Relaxed structures from a DFT study of Al at the Σ3 (111)[1-10] symmetric tilt grain boundary in bcc Mo

They can include metastable forms and reference structures, such as a clean host or a free molecule. Learned potentials proposed many of the starting structures, and made any amorphous part.

A periodic cell (AlMo119), relaxed in r2SCAN with the first 20 atoms held:
120
Lattice="8.9117 0 0 4.4559 7.7178 0 0 0 27.8113" pbc="T T T"
Mo 3.343 1.931 0.007
Mo 7.799 1.931 0.007
Mo 5.571 5.79 0.007
Mo 10.027 5.79 0.007
Mo 1.059 0.777 1.217
Mo 5.514 0.777 1.217
Mo 3.287 4.636 1.217
Mo 7.742 4.636 1.217
Mo 5.517 3.34 1.918
Mo 9.973 3.34 1.918
Mo 7.745 7.199 1.918
Mo 12.201 7.199 1.918
Mo 5.622 3.091 25.906
Mo 10.078 3.091 25.906
Mo 7.85 6.95 25.906
Mo 12.306 6.95 25.906
Mo 1.17 0.511 26.603
Mo 5.626 0.511 26.603
Mo 3.398 4.37 26.603
Mo 7.854 4.37 26.603
Mo 3.286 2.064 2.858
Mo 7.741 2.064 2.859
Mo 5.514 5.924 2.86
Mo 9.97 5.924 2.859
Mo 1.063 0.771 3.792
Mo 5.519 0.771 3.792
Mo 3.291 4.63 3.792
Mo 7.747 4.63 3.792
Mo 5.516 3.351 4.682
Mo 9.972 3.35 4.681
Mo 7.744 7.21 4.682
Mo 12.2 7.21 4.684
Mo 3.289 2.062 5.587
Mo 7.744 2.062 5.584
Mo 5.516 5.921 5.585
Mo 9.973 5.921 5.585
Mo 1.062 0.777 6.507
Mo 5.518 0.776 6.507
Mo 3.29 4.635 6.506
Mo 7.745 4.635 6.504
Mo 5.52 3.35 7.413
Mo 9.974 3.35 7.412
Mo 7.747 7.207 7.412
Mo 12.202 7.209 7.414
Mo 3.291 2.066 8.333
Mo 7.746 2.066 8.334
Mo 5.517 5.925 8.334
Mo 9.975 5.925 8.334
Mo 1.067 0.782 9.237
Mo 5.514 0.781 9.238
Mo 3.29 4.633 9.238
Mo 7.747 4.636 9.239
Mo 5.519 3.341 10.132
Mo 9.981 3.341 10.132
Mo 7.75 7.205 10.13
Mo 12.205 7.203 10.133
Mo 5.513 5.928 11.049
Mo 3.292 2.066 11.07
Mo 7.748 2.059 11.055
Mo 9.982 5.927 11.054
Mo 1.076 0.775 12.002
Mo 5.515 0.774 12.008
Mo 3.295 4.622 12
Mo 7.752 4.629 11.962
Mo 5.546 3.367 12.717
Mo 9.953 3.361 12.725
Mo 7.746 7.17 12.709
Mo 12.208 7.206 12.713
Mo 3.352 1.922 13.931
Mo 7.8 1.928 13.894
Mo 5.58 5.797 13.882
Mo 10.027 5.799 13.892
Mo 5.569 3.04 15.148
Mo 10.149 3.045 15.149
Mo 12.314 6.944 15.137
Mo 7.866 7.017 15.156
Mo 7.86 4.372 15.732
Mo 1.141 0.49 15.832
Mo 5.664 0.496 15.841
Mo 3.405 4.426 15.826
Al 3.402 1.806 16.741
Mo 7.862 1.808 16.765
Mo 5.645 5.647 16.759
Mo 10.081 5.647 16.764
Mo 5.66 3.105 17.712
Mo 10.055 3.106 17.712
Mo 7.859 6.918 17.712
Mo 12.315 6.948 17.709
Mo 1.201 0.521 18.569
Mo 5.609 0.523 18.57
Mo 3.406 4.346 18.569
Mo 7.861 4.37 18.582
Mo 3.405 1.798 19.508
Mo 7.86 1.789 19.498
Mo 5.624 5.663 19.498
Mo 10.097 5.663 19.497
Mo 5.641 3.088 20.414
Mo 10.078 3.087 20.413
Mo 7.86 6.931 20.415
Mo 12.315 6.945 20.394
Mo 1.173 0.509 21.322
Mo 5.633 0.509 21.323
Mo 3.403 4.371 21.321
Mo 7.859 4.369 21.309
Mo 3.403 1.793 22.228
Mo 7.859 1.789 22.236
Mo 5.625 5.655 22.235
Mo 10.093 5.654 22.235
Mo 5.631 3.081 23.137
Mo 10.085 3.081 23.137
Mo 7.858 6.938 23.138
Mo 12.314 6.939 23.143
Mo 1.175 0.518 24.027
Mo 5.623 0.518 24.027
Mo 3.399 4.37 24.028
Mo 7.854 4.376 24.03
Mo 3.401 1.793 24.966
Mo 7.856 1.792 24.964
Mo 5.629 5.651 24.964
Mo 10.085 5.651 24.964

A periodic cell (AlMo119), relaxed in r2SCAN with the first 20 atoms held:
120
Lattice="8.9117 0 0 4.4559 7.7178 0 0 0 27.8113" pbc="T T T"
Mo 3.343 1.931 0.007
Mo 7.799 1.931 0.007
Mo 5.571 5.79 0.007
Mo 10.027 5.79 0.007
Mo 1.059 0.777 1.217
Mo 5.514 0.777 1.217
Mo 3.287 4.636 1.217
Mo 7.742 4.636 1.217
Mo 5.517 3.34 1.918
Mo 9.973 3.34 1.918
Mo 7.745 7.199 1.918
Mo 12.201 7.199 1.918
Mo 5.622 3.091 25.906
Mo 10.078 3.091 25.906
Mo 7.85 6.95 25.906
Mo 12.306 6.95 25.906
Mo 1.17 0.511 26.603
Mo 5.626 0.511 26.603
Mo 3.398 4.37 26.603
Mo 7.854 4.37 26.603
Mo 3.285 2.065 2.857
Mo 7.74 2.065 2.859
Mo 5.512 5.923 2.858
Mo 9.969 5.923 2.858
Mo 1.065 0.775 3.795
Mo 5.512 0.775 3.795
Mo 3.289 4.626 3.795
Mo 7.745 4.631 3.792
Mo 5.515 3.352 4.686
Mo 9.967 3.352 4.686
Mo 7.742 7.21 4.683
Mo 12.197 7.21 4.679
Mo 3.285 2.063 5.594
Mo 7.74 2.058 5.586
Mo 5.508 5.926 5.587
Mo 9.973 5.926 5.586
Mo 1.056 0.775 6.5
Mo 5.515 0.776 6.501
Mo 3.285 4.638 6.499
Mo 7.741 4.637 6.513
Mo 5.522 3.357 7.408
Mo 9.96 3.357 7.407
Mo 7.741 7.201 7.41
Mo 12.197 7.209 7.428
Mo 3.285 2.067 8.314
Mo 7.741 2.057 8.325
Mo 5.504 5.93 8.324
Mo 9.978 5.93 8.324
Mo 7.741 4.636 9.239
Mo 1.078 0.792 9.254
Mo 5.492 0.792 9.254
Mo 3.285 4.611 9.253
Mo 5.543 3.361 10.111
Mo 9.946 3.36 10.111
Mo 7.742 7.165 10.11
Mo 12.199 7.204 10.112
Al 3.289 2.053 11.079
Mo 7.741 2.082 11.065
Mo 5.524 5.918 11.059
Mo 9.957 5.919 11.058
Mo 5.56 0.749 11.997
Mo 1.019 0.752 11.992
Mo 3.288 4.669 11.979
Mo 7.744 4.633 12.091
Mo 5.44 3.311 12.673
Mo 10.042 3.313 12.666
Mo 12.198 7.204 12.682
Mo 7.741 7.274 12.673
Mo 3.337 1.935 13.892
Mo 7.802 1.922 13.946
Mo 5.563 5.775 13.93
Mo 10.031 5.771 13.933
Mo 5.656 3.089 15.107
Mo 10.043 3.089 15.111
Mo 7.85 6.907 15.095
Mo 12.305 6.938 15.105
Mo 1.173 0.513 15.821
Mo 5.614 0.512 15.822
Mo 3.393 4.358 15.813
Mo 7.849 4.37 15.862
Mo 3.396 1.79 16.75
Mo 7.851 1.781 16.774
Mo 5.618 5.652 16.767
Mo 10.085 5.652 16.768
Mo 5.618 3.081 17.691
Mo 10.08 3.081 17.692
Mo 7.849 6.945 17.692
Mo 12.305 6.939 17.687
Mo 1.175 0.505 18.585
Mo 5.619 0.505 18.585
Mo 3.397 4.357 18.585
Mo 7.852 4.364 18.584
Mo 3.397 1.793 19.488
Mo 7.853 1.791 19.488
Mo 5.623 5.651 19.487
Mo 10.082 5.651 19.487
Mo 5.625 3.079 20.41
Mo 10.079 3.079 20.409
Mo 7.852 6.936 20.409
Mo 12.309 6.937 20.408
Mo 1.169 0.505 21.315
Mo 5.625 0.505 21.315
Mo 3.397 4.364 21.315
Mo 7.853 4.364 21.318
Mo 3.397 1.789 22.235
Mo 7.854 1.789 22.238
Mo 5.625 5.648 22.236
Mo 10.082 5.649 22.236
Mo 5.626 3.077 23.141
Mo 10.082 3.077 23.14
Mo 7.854 6.936 23.141
Mo 12.31 6.936 23.139
Mo 1.168 0.513 24.031
Mo 5.624 0.514 24.031
Mo 3.396 4.372 24.031
Mo 7.852 4.373 24.031
Mo 3.399 1.792 24.964
Mo 7.855 1.791 24.963
Mo 5.627 5.65 24.963
Mo 10.083 5.65 24.963

A periodic cell (AlMo119), relaxed in r2SCAN with the first 20 atoms held:
120
Lattice="8.9117 0 0 4.4559 7.7178 0 0 0 27.8113" pbc="T T T"
Mo 3.343 1.931 0.007
Mo 7.799 1.931 0.007
Mo 5.571 5.79 0.007
Mo 10.027 5.79 0.007
Mo 1.059 0.777 1.217
Mo 5.514 0.777 1.217
Mo 3.287 4.636 1.217
Mo 7.742 4.636 1.217
Mo 5.517 3.34 1.918
Mo 9.973 3.34 1.918
Mo 7.745 7.199 1.918
Mo 12.201 7.199 1.918
Mo 5.622 3.091 25.906
Mo 10.078 3.091 25.906
Mo 7.85 6.95 25.906
Mo 12.306 6.95 25.906
Mo 1.17 0.511 26.603
Mo 5.626 0.511 26.603
Mo 3.398 4.37 26.603
Mo 7.854 4.37 26.603
Mo 3.286 2.064 2.86
Mo 7.741 2.064 2.859
Mo 5.513 5.923 2.86
Mo 9.969 5.923 2.86
Mo 1.062 0.771 3.792
Mo 5.517 0.771 3.792
Mo 3.29 4.63 3.791
Mo 7.745 4.63 3.792
Mo 5.515 3.351 4.684
Mo 9.97 3.35 4.683
Mo 7.742 7.209 4.682
Mo 12.199 7.209 4.683
Mo 3.286 2.062 5.585
Mo 7.743 2.061 5.585
Mo 5.514 5.92 5.586
Mo 9.971 5.92 5.586
Mo 1.06 0.775 6.508
Mo 5.516 0.774 6.506
Mo 3.286 4.634 6.508
Mo 7.745 4.634 6.507
Mo 5.516 3.348 7.417
Mo 9.971 3.349 7.415
Mo 7.744 7.208 7.414
Mo 12.199 7.208 7.415
Mo 3.293 2.066 8.339
Mo 7.74 2.066 8.339
Mo 5.516 5.918 8.338
Mo 9.972 5.922 8.337
Mo 1.061 0.774 9.238
Mo 5.514 0.781 9.238
Mo 3.292 4.635 9.241
Mo 7.738 4.636 9.24
Mo 5.519 3.344 10.148
Mo 9.975 3.34 10.125
Mo 7.744 7.198 10.123
Mo 12.206 7.197 10.125
Mo 3.295 2.07 11.063
Mo 7.737 2.069 11.056
Mo 5.516 5.912 11.074
Mo 9.973 5.925 11.059
Mo 1.068 0.765 11.986
Mo 5.519 0.764 11.98
Mo 3.298 4.624 12.02
Mo 7.745 4.629 12.007
Mo 9.966 3.333 12.685
Mo 7.742 7.217 12.702
Mo 12.205 7.224 12.698
Mo 5.524 3.328 12.796
Mo 3.362 1.941 13.89
Mo 7.775 1.943 13.876
Mo 5.569 5.783 13.901
Mo 10.029 5.783 13.915
Mo 10.084 3.097 15.108
Mo 7.867 6.929 15.122
Mo 12.296 6.928 15.118
Al 5.615 3.092 15.254
Mo 1.167 0.521 15.776
Mo 5.627 0.483 15.838
Mo 3.368 4.386 15.835
Mo 7.877 4.38 15.832
Mo 3.433 1.812 16.724
Mo 7.818 1.815 16.715
Mo 5.627 5.623 16.733
Mo 10.081 5.654 16.776
Mo 10.079 3.07 17.692
Mo 7.834 6.956 17.695
Mo 12.326 6.957 17.695
Mo 5.625 3.085 17.785
Mo 1.17 0.515 18.549
Mo 5.628 0.5 18.589
Mo 3.389 4.372 18.589
Mo 7.865 4.371 18.589
Mo 3.392 1.795 19.494
Mo 7.861 1.795 19.493
Mo 5.626 5.665 19.493
Mo 10.082 5.656 19.478
Mo 5.626 3.084 20.419
Mo 10.083 3.078 20.405
Mo 7.848 6.946 20.404
Mo 12.316 6.945 20.404
Mo 1.171 0.509 21.317
Mo 5.627 0.509 21.317
Mo 3.397 4.37 21.317
Mo 7.856 4.37 21.317
Mo 3.402 1.795 22.234
Mo 7.852 1.795 22.233
Mo 5.627 5.65 22.235
Mo 10.083 5.653 22.232
Mo 5.627 3.081 23.149
Mo 10.083 3.08 23.14
Mo 7.855 6.94 23.14
Mo 12.311 6.94 23.14
Mo 1.168 0.516 24.028
Mo 5.625 0.514 24.031
Mo 3.395 4.376 24.032
Mo 7.854 4.376 24.031
Mo 3.398 1.791 24.968
Mo 7.856 1.791 24.968
Mo 5.628 5.654 24.966
Mo 10.082 5.651 24.963

A periodic cell (AlMo119), relaxed in r2SCAN with the first 20 atoms held:
120
Lattice="8.9117 0 0 4.4559 7.7178 0 0 0 27.8113" pbc="T T T"
Mo 3.343 1.931 0.007
Mo 7.799 1.931 0.007
Mo 5.571 5.79 0.007
Mo 10.027 5.79 0.007
Mo 1.059 0.777 1.217
Mo 5.514 0.777 1.217
Mo 3.287 4.636 1.217
Mo 7.742 4.636 1.217
Mo 5.517 3.34 1.918
Mo 9.973 3.34 1.918
Mo 7.745 7.199 1.918
Mo 12.201 7.199 1.918
Mo 5.622 3.091 25.906
Mo 10.078 3.091 25.906
Mo 7.85 6.95 25.906
Mo 12.306 6.95 25.906
Mo 1.17 0.511 26.603
Mo 5.626 0.511 26.603
Mo 3.398 4.37 26.603
Mo 7.854 4.37 26.603
Mo 3.283 2.063 2.855
Mo 7.742 2.062 2.854
Mo 5.513 5.924 2.856
Mo 9.969 5.922 2.859
Mo 1.062 0.77 3.794
Mo 5.517 0.768 3.791
Mo 3.288 4.63 3.791
Mo 7.746 4.63 3.791
Mo 5.514 3.348 4.673
Mo 9.97 3.349 4.682
Mo 7.741 7.208 4.682
Mo 12.199 7.208 4.682
Mo 3.288 2.061 5.587
Mo 7.739 2.062 5.586
Mo 5.514 5.916 5.588
Mo 9.969 5.919 5.589
Mo 1.058 0.773 6.505
Mo 5.514 0.773 6.505
Mo 3.286 4.633 6.504
Mo 7.743 4.633 6.505
Mo 5.514 3.346 7.402
Mo 9.97 3.34 7.418
Mo 7.738 7.209 7.417
Mo 12.203 7.21 7.418
Mo 3.279 2.057 8.329
Mo 7.749 2.057 8.329
Mo 5.514 5.928 8.329
Mo 9.97 5.921 8.343
Mo 5.513 0.764 9.235
Mo 3.278 4.639 9.233
Mo 7.748 4.639 9.234
Mo 1.059 0.771 9.273
Mo 5.515 3.342 10.038
Mo 9.971 3.32 10.127
Mo 7.726 7.207 10.129
Mo 12.217 7.208 10.128
Mo 9.969 5.917 11.046
Mo 3.316 2.079 11.096
Mo 7.715 2.077 11.091
Mo 5.513 5.877 11.107
Mo 5.514 0.734 11.984
Mo 1.063 0.762 12.047
Mo 3.268 4.642 11.984
Mo 7.763 4.643 11.989
Al 5.516 3.325 12.569
Mo 9.969 3.363 12.698
Mo 7.758 7.195 12.709
Mo 12.18 7.194 12.706
Mo 3.362 1.934 13.931
Mo 7.792 1.928 13.924
Mo 10.025 5.791 13.908
Mo 5.571 5.757 13.954
Mo 5.62 3.1 15.027
Mo 10.089 3.073 15.119
Mo 7.835 6.939 15.131
Mo 12.332 6.934 15.126
Mo 1.168 0.522 15.841
Mo 5.626 0.523 15.797
Mo 3.392 4.374 15.84
Mo 7.854 4.371 15.823
Mo 3.41 1.796 16.756
Mo 7.846 1.798 16.75
Mo 5.629 5.645 16.767
Mo 10.084 5.654 16.762
Mo 5.626 3.085 17.675
Mo 10.079 3.087 17.701
Mo 7.853 6.949 17.697
Mo 12.308 6.951 17.698
Mo 1.172 0.512 18.585
Mo 5.63 0.512 18.582
Mo 3.402 4.364 18.584
Mo 7.855 4.363 18.583
Mo 3.404 1.801 19.483
Mo 7.85 1.801 19.483
Mo 5.628 5.652 19.484
Mo 10.083 5.657 19.485
Mo 5.627 3.083 20.405
Mo 10.083 3.083 20.408
Mo 7.855 6.941 20.407
Mo 12.312 6.94 20.407
Mo 1.171 0.509 21.315
Mo 5.627 0.508 21.314
Mo 3.398 4.369 21.316
Mo 7.856 4.369 21.315
Mo 3.4 1.792 22.237
Mo 7.855 1.792 22.236
Mo 5.628 5.652 22.237
Mo 10.083 5.652 22.236
Mo 5.628 3.079 23.139
Mo 10.084 3.08 23.141
Mo 7.856 6.939 23.139
Mo 12.311 6.939 23.14
Mo 1.169 0.515 24.03
Mo 5.625 0.515 24.031
Mo 3.398 4.374 24.031
Mo 7.853 4.374 24.031
Mo 3.4 1.793 24.963
Mo 7.855 1.793 24.963
Mo 5.627 5.652 24.962
Mo 10.083 5.652 24.963

A periodic cell (AlMo119), relaxed in r2SCAN with the first 20 atoms held:
120
Lattice="8.9117 0 0 4.4559 7.7178 0 0 0 27.8113" pbc="T T T"
Mo 3.343 1.931 0.007
Mo 7.799 1.931 0.007
Mo 5.571 5.79 0.007
Mo 10.027 5.79 0.007
Mo 1.059 0.777 1.217
Mo 5.514 0.777 1.217
Mo 3.287 4.636 1.217
Mo 7.742 4.636 1.217
Mo 5.517 3.34 1.918
Mo 9.973 3.34 1.918
Mo 7.745 7.199 1.918
Mo 12.201 7.199 1.918
Mo 5.622 3.091 25.906
Mo 10.078 3.091 25.906
Mo 7.85 6.95 25.906
Mo 12.306 6.95 25.906
Mo 1.17 0.511 26.603
Mo 5.626 0.511 26.603
Mo 3.398 4.37 26.603
Mo 7.854 4.37 26.603
Mo 3.285 2.064 2.859
Mo 7.739 2.064 2.858
Mo 5.512 5.922 2.859
Mo 9.968 5.923 2.865
Mo 1.059 0.771 3.786
Mo 5.515 0.771 3.789
Mo 3.287 4.631 3.79
Mo 7.743 4.631 3.79
Mo 9.967 3.346 4.683
Mo 5.512 3.351 4.682
Mo 7.735 7.212 4.684
Mo 12.2 7.212 4.684
Mo 3.283 2.062 5.585
Mo 7.737 2.062 5.585
Mo 5.51 5.921 5.585
Mo 9.967 5.92 5.582
Mo 1.054 0.777 6.516
Mo 5.511 0.769 6.503
Mo 3.276 4.637 6.505
Mo 7.744 4.637 6.504
Mo 5.51 3.349 7.412
Mo 9.966 3.354 7.406
Mo 7.742 7.205 7.406
Mo 12.19 7.204 7.407
Mo 3.292 2.069 8.325
Mo 7.726 2.069 8.323
Mo 5.51 5.912 8.326
Mo 9.963 5.926 8.352
Mo 1.053 0.774 9.202
Mo 5.508 0.769 9.23
Mo 3.275 4.637 9.231
Mo 7.741 4.638 9.229
Mo 5.512 3.34 10.114
Mo 9.966 3.308 10.127
Mo 7.703 7.217 10.136
Mo 12.229 7.217 10.132
Mo 7.714 2.073 11.046
Mo 9.961 5.922 11.048
Mo 3.299 2.071 11.052
Mo 5.508 5.895 11.06
Mo 5.514 0.76 11.968
Mo 3.283 4.619 11.96
Mo 7.74 4.617 11.966
Al 1.048 0.775 12.075
Mo 5.502 3.342 12.729
Mo 9.965 3.398 12.726
Mo 7.783 7.171 12.713
Mo 12.144 7.168 12.717
Mo 3.309 1.913 13.864
Mo 7.83 1.909 13.87
Mo 5.568 5.801 13.875
Mo 10.02 5.8 13.876
Mo 5.635 3.075 15.143
Mo 10.085 3.076 15.147
Mo 7.839 6.95 15.14
Mo 12.332 6.95 15.141
Mo 5.628 0.516 15.825
Mo 3.403 4.373 15.821
Mo 7.855 4.375 15.824
Mo 1.175 0.516 15.869
Mo 10.09 5.656 16.74
Mo 3.408 1.797 16.762
Mo 7.858 1.797 16.765
Mo 5.632 5.646 16.764
Mo 5.628 3.089 17.702
Mo 10.084 3.097 17.706
Mo 7.862 6.943 17.704
Mo 12.306 6.943 17.704
Mo 1.175 0.508 18.579
Mo 5.632 0.506 18.585
Mo 3.401 4.368 18.588
Mo 7.863 4.369 18.588
Mo 3.404 1.798 19.495
Mo 7.857 1.798 19.495
Mo 5.631 5.655 19.495
Mo 10.087 5.657 19.497
Mo 5.63 3.082 20.412
Mo 10.086 3.079 20.413
Mo 7.856 6.943 20.412
Mo 12.316 6.943 20.412
Mo 1.174 0.509 21.321
Mo 5.629 0.51 21.319
Mo 3.402 4.368 21.319
Mo 7.857 4.368 21.32
Mo 3.402 1.792 22.24
Mo 7.857 1.792 22.24
Mo 5.63 5.651 22.241
Mo 10.085 5.651 22.237
Mo 5.629 3.079 23.143
Mo 10.085 3.081 23.143
Mo 7.858 6.938 23.144
Mo 12.312 6.938 23.144
Mo 1.17 0.516 24.032
Mo 5.626 0.515 24.032
Mo 3.397 4.374 24.032
Mo 7.855 4.374 24.032
Mo 3.401 1.793 24.964
Mo 7.856 1.793 24.964
Mo 5.628 5.651 24.965
Mo 10.084 5.652 24.966

A periodic cell (AlMo119), relaxed in r2SCAN with the first 20 atoms held:
120
Lattice="8.9117 0 0 4.4559 7.7178 0 0 0 27.8113" pbc="T T T"
Mo 3.343 1.931 0.007
Mo 7.799 1.931 0.007
Mo 5.571 5.79 0.007
Mo 10.027 5.79 0.007
Mo 1.059 0.777 1.217
Mo 5.514 0.777 1.217
Mo 3.287 4.636 1.217
Mo 7.742 4.636 1.217
Mo 5.517 3.34 1.918
Mo 9.973 3.34 1.918
Mo 7.745 7.199 1.918
Mo 12.201 7.199 1.918
Mo 5.622 3.091 25.906
Mo 10.078 3.091 25.906
Mo 7.85 6.95 25.906
Mo 12.306 6.95 25.906
Mo 1.17 0.511 26.603
Mo 5.626 0.511 26.603
Mo 3.398 4.37 26.603
Mo 7.854 4.37 26.603
Mo 3.285 2.064 2.858
Mo 7.741 2.064 2.858
Mo 5.513 5.923 2.858
Mo 9.969 5.923 2.857
Mo 1.062 0.771 3.791
Mo 5.518 0.771 3.79
Mo 3.29 4.631 3.791
Mo 7.746 4.631 3.791
Mo 5.515 3.351 4.679
Mo 9.971 3.352 4.678
Mo 7.744 7.209 4.679
Mo 12.198 7.209 4.679
Mo 3.287 2.062 5.582
Mo 7.743 2.062 5.581
Mo 5.515 5.921 5.582
Mo 9.971 5.92 5.584
Mo 1.06 0.776 6.5
Mo 5.516 0.777 6.503
Mo 3.289 4.634 6.502
Mo 7.743 4.634 6.502
Mo 5.516 3.349 7.41
Mo 9.972 3.346 7.41
Mo 7.742 7.21 7.409
Mo 12.203 7.21 7.41
Mo 3.29 2.066 8.328
Mo 7.743 2.065 8.327
Mo 5.516 5.923 8.327
Mo 9.973 5.924 8.325
Mo 1.061 0.777 9.243
Mo 5.516 0.774 9.235
Mo 3.286 4.638 9.237
Mo 7.747 4.638 9.235
Mo 5.52 3.341 10.121
Mo 9.975 3.35 10.116
Mo 7.755 7.197 10.117
Mo 12.196 7.198 10.118
Mo 3.295 2.067 11.06
Mo 7.739 2.068 11.057
Mo 5.517 5.921 11.059
Mo 9.974 5.926 11.083
Mo 1.066 0.771 11.953
Mo 5.521 0.771 12.004
Mo 3.293 4.627 11.997
Mo 7.75 4.627 11.997
Mo 9.973 3.324 12.677
Mo 5.518 3.354 12.677
Mo 7.737 7.208 12.677
Mo 12.218 7.212 12.679
Mo 3.316 1.911 13.96
Mo 7.815 1.917 13.952
Mo 5.57 5.824 13.956
Mo 10.032 5.775 13.951
Mo 5.62 3.076 15.091
Mo 10.075 3.141 15.105
Mo 7.899 6.914 15.098
Mo 12.253 6.917 15.102
Al 1.168 0.505 15.746
Mo 5.618 0.52 15.865
Mo 3.392 4.38 15.855
Mo 7.844 4.379 15.858
Mo 3.414 1.808 16.77
Mo 7.831 1.808 16.764
Mo 5.622 5.628 16.777
Mo 10.081 5.65 16.777
Mo 10.077 3.049 17.685
Mo 5.621 3.091 17.708
Mo 7.818 6.963 17.695
Mo 12.337 6.965 17.692
Mo 1.169 0.509 18.621
Mo 5.625 0.503 18.592
Mo 3.391 4.371 18.594
Mo 7.858 4.371 18.593
Mo 3.406 1.803 19.497
Mo 7.843 1.802 19.496
Mo 5.625 5.644 19.499
Mo 10.082 5.654 19.471
Mo 5.625 3.082 20.41
Mo 10.08 3.086 20.416
Mo 7.857 6.938 20.416
Mo 12.304 6.939 20.416
Mo 1.17 0.507 21.306
Mo 5.625 0.503 21.317
Mo 3.392 4.371 21.318
Mo 7.859 4.371 21.318
Mo 3.399 1.792 22.236
Mo 7.854 1.792 22.236
Mo 5.626 5.651 22.238
Mo 10.082 5.652 22.24
Mo 5.626 3.08 23.141
Mo 10.082 3.074 23.138
Mo 7.851 6.941 23.139
Mo 12.314 6.941 23.138
Mo 1.168 0.516 24.037
Mo 5.624 0.515 24.032
Mo 3.396 4.374 24.033
Mo 7.853 4.374 24.032
Mo 3.4 1.793 24.964
Mo 7.854 1.793 24.963
Mo 5.627 5.651 24.964
Mo 10.083 5.651 24.958

A periodic cell (AlMo119), relaxed in r2SCAN with the first 20 atoms held:
120
Lattice="8.9117 0 0 4.4559 7.7178 0 0 0 27.8113" pbc="T T T"
Mo 3.343 1.931 0.007
Mo 7.799 1.931 0.007
Mo 5.571 5.79 0.007
Mo 10.027 5.79 0.007
Mo 1.059 0.777 1.217
Mo 5.514 0.777 1.217
Mo 3.287 4.636 1.217
Mo 7.742 4.636 1.217
Mo 5.517 3.34 1.918
Mo 9.973 3.34 1.918
Mo 7.745 7.199 1.918
Mo 12.201 7.199 1.918
Mo 5.622 3.091 25.906
Mo 10.078 3.091 25.906
Mo 7.85 6.95 25.906
Mo 12.306 6.95 25.906
Mo 1.17 0.511 26.603
Mo 5.626 0.511 26.603
Mo 3.398 4.37 26.603
Mo 7.854 4.37 26.603
Mo 3.285 2.063 2.861
Mo 7.742 2.062 2.859
Mo 5.514 5.923 2.861
Mo 9.97 5.923 2.86
Mo 1.062 0.769 3.79
Mo 5.518 0.769 3.789
Mo 3.29 4.63 3.79
Mo 7.746 4.629 3.791
Mo 5.516 3.348 4.681
Mo 9.971 3.348 4.681
Mo 7.744 7.206 4.683
Mo 12.199 7.208 4.684
Mo 3.288 2.06 5.583
Mo 7.744 2.058 5.584
Mo 5.514 5.918 5.583
Mo 9.973 5.918 5.584
Mo 1.064 0.774 6.506
Mo 5.514 0.774 6.507
Mo 3.289 4.627 6.505
Mo 7.744 4.63 6.506
Mo 5.519 3.345 7.412
Mo 9.972 3.345 7.412
Mo 7.745 7.202 7.409
Mo 12.201 7.203 7.416
Mo 3.29 2.058 8.332
Mo 7.746 2.056 8.328
Mo 5.513 5.92 8.328
Mo 9.977 5.919 8.328
Mo 1.064 0.773 9.238
Mo 5.514 0.772 9.239
Mo 3.289 4.624 9.236
Mo 7.745 4.628 9.235
Mo 5.531 3.339 10.12
Mo 9.967 3.34 10.123
Mo 7.75 7.182 10.118
Mo 12.2 7.202 10.137
Mo 5.506 5.92 11.049
Mo 3.292 2.052 11.073
Mo 7.746 2.052 11.06
Mo 9.983 5.918 11.053
Mo 1.079 0.766 12.005
Mo 5.502 0.77 12.02
Mo 3.294 4.62 11.989
Mo 7.755 4.607 11.992
Mo 9.97 3.347 12.705
Mo 5.535 3.36 12.69
Mo 7.742 7.147 12.663
Mo 12.203 7.196 12.698
Al 3.351 1.934 13.911
Mo 7.801 1.906 13.907
Mo 5.554 5.8 13.917
Mo 10.048 5.798 13.914
Mo 5.657 3.095 15.138
Mo 7.861 6.939 15.114
Mo 12.31 6.948 15.122
Mo 10.039 3.109 15.156
Mo 1.179 0.53 15.818
Mo 5.625 0.524 15.833
Mo 3.397 4.359 15.799
Mo 7.847 4.392 15.832
Mo 3.399 1.803 16.75
Mo 7.856 1.789 16.773
Mo 5.623 5.663 16.764
Mo 10.091 5.665 16.769
Mo 5.634 3.1 17.703
Mo 10.072 3.1 17.704
Mo 7.852 6.942 17.7
Mo 12.313 6.945 17.684
Mo 1.176 0.515 18.585
Mo 5.625 0.515 18.587
Mo 3.401 4.368 18.585
Mo 7.856 4.373 18.588
Mo 3.4 1.802 19.49
Mo 7.856 1.797 19.495
Mo 5.626 5.663 19.494
Mo 10.087 5.663 19.494
Mo 5.629 3.086 20.412
Mo 10.082 3.086 20.413
Mo 7.856 6.943 20.411
Mo 12.311 6.945 20.406
Mo 1.175 0.514 21.316
Mo 5.625 0.514 21.317
Mo 3.4 4.367 21.314
Mo 7.856 4.371 21.316
Mo 3.4 1.794 22.239
Mo 7.856 1.793 22.239
Mo 5.628 5.654 22.238
Mo 10.085 5.655 22.238
Mo 5.628 3.082 23.141
Mo 10.085 3.082 23.14
Mo 7.856 6.94 23.141
Mo 12.312 6.939 23.139
Mo 1.169 0.515 24.033
Mo 5.626 0.516 24.033
Mo 3.398 4.376 24.033
Mo 7.853 4.375 24.031
Mo 3.4 1.793 24.962
Mo 7.856 1.793 24.962
Mo 5.627 5.653 24.963
Mo 10.084 5.653 24.962
